Crystal record: Pt6CuAgZn (Fmm2)

This crystal was derived from Au6Cu2Zn (Fmmm; itself a constructed crystal) by replacing Au by Pt, then replacing 50% of the Cu by Ag in an ordered pattern.

r2SCAN: meta-GGA DFT (our DFT code), gave the structure
HSE06: hybrid DFT (our DFT code), relaxed for itself
MACE-MPA-0: machine-learned potential, relaxed for itself
HISS: hybrid DFT (our DFT code), relaxed for itself

Computing times, on virtual CPUs of a shared AMD EPYC server
Method | k-points | One run
r2SCAN (our DFT code) | 9×9×9 | 4.1 min on 1 CPU
r2SCAN (VASP) | 9×9×9 | not given
v2-sregTM (VASP) | 9×9×9 | not given
r2SCAN+SOC (our DFT code) | 9×9×9 | 2.6 min on 4 CPUs
HSE06 (our DFT code) | 9×9×9 | 2.1 min on 16 CPUs
HISS (our DFT code) | 9×9×9 | 1.7 min on 16 CPUs
MACE-MPA-0 | n/a | under 1 s on 1 CPU
One run is the wall time to compute the 9-atom cell from scratch, at fixed geometry with those k-points, plus any analysis of its bands, orbitals and charges, which differs between methods.

HSE06 tends to make a metal's bands too wide and its moments too large, so a GGA is often nearer to measurement. HISS tends to make a metal's bands too wide and its moments too large, so a GGA is often nearer to measurement. HISS is a doubly range-separated hybrid on PBE, with exact exchange only at middle range. The density of states is a broadened average over interpolated bands, and can be 20% or more from the value at the Fermi level itself. The k-mesh alone can make changes of about 3% in the density of states, so its trend here is hardly resolved.

Formation energy (eV/atom): r2SCAN gives −0.156, HSE06 gives −0.200, MACE-MPA-0 gives −0.145
Volume per atom (Å³): r2SCAN gives 14.85, HSE06 gives 14.87, MACE-MPA-0 gives 15.22, HISS gives 14.77
Bulk modulus (GPa): MACE-MPA-0 gives 192
Density of states within 0.4 eV of E_F (states/eV per atom): r2SCAN gives 0.82, HSE06 gives 0.56, HISS gives 0.48

It has no band gap in r2SCAN, and the states at the Fermi level are mainly Pt d. It has none in HSE06 or HISS either.

At 0 K, MACE-MPA-0 finds no imaginary vibration in a supercell of 72 atoms. Its r2SCAN energy of mixing from Pt6Cu2Zn and Pt6Ag2Zn in the Fmmm structure is +16 meV/atom.

The crystal is orthorhombic, Fmm2 (No. 42), with a = 3.887 Å, b = 11.714 Å, c = 11.741 Å. Its sites are Ag 4a (0, 0, 0.6687); Cu 4a (0, 0, 0.3339); Zn 4a (0, 0, 0.9965); Pt 8c (0, 0.1613, 0.4976), 8c (0, 0.3375, 0.3361), 8c (0, 0.1671, 0.1667).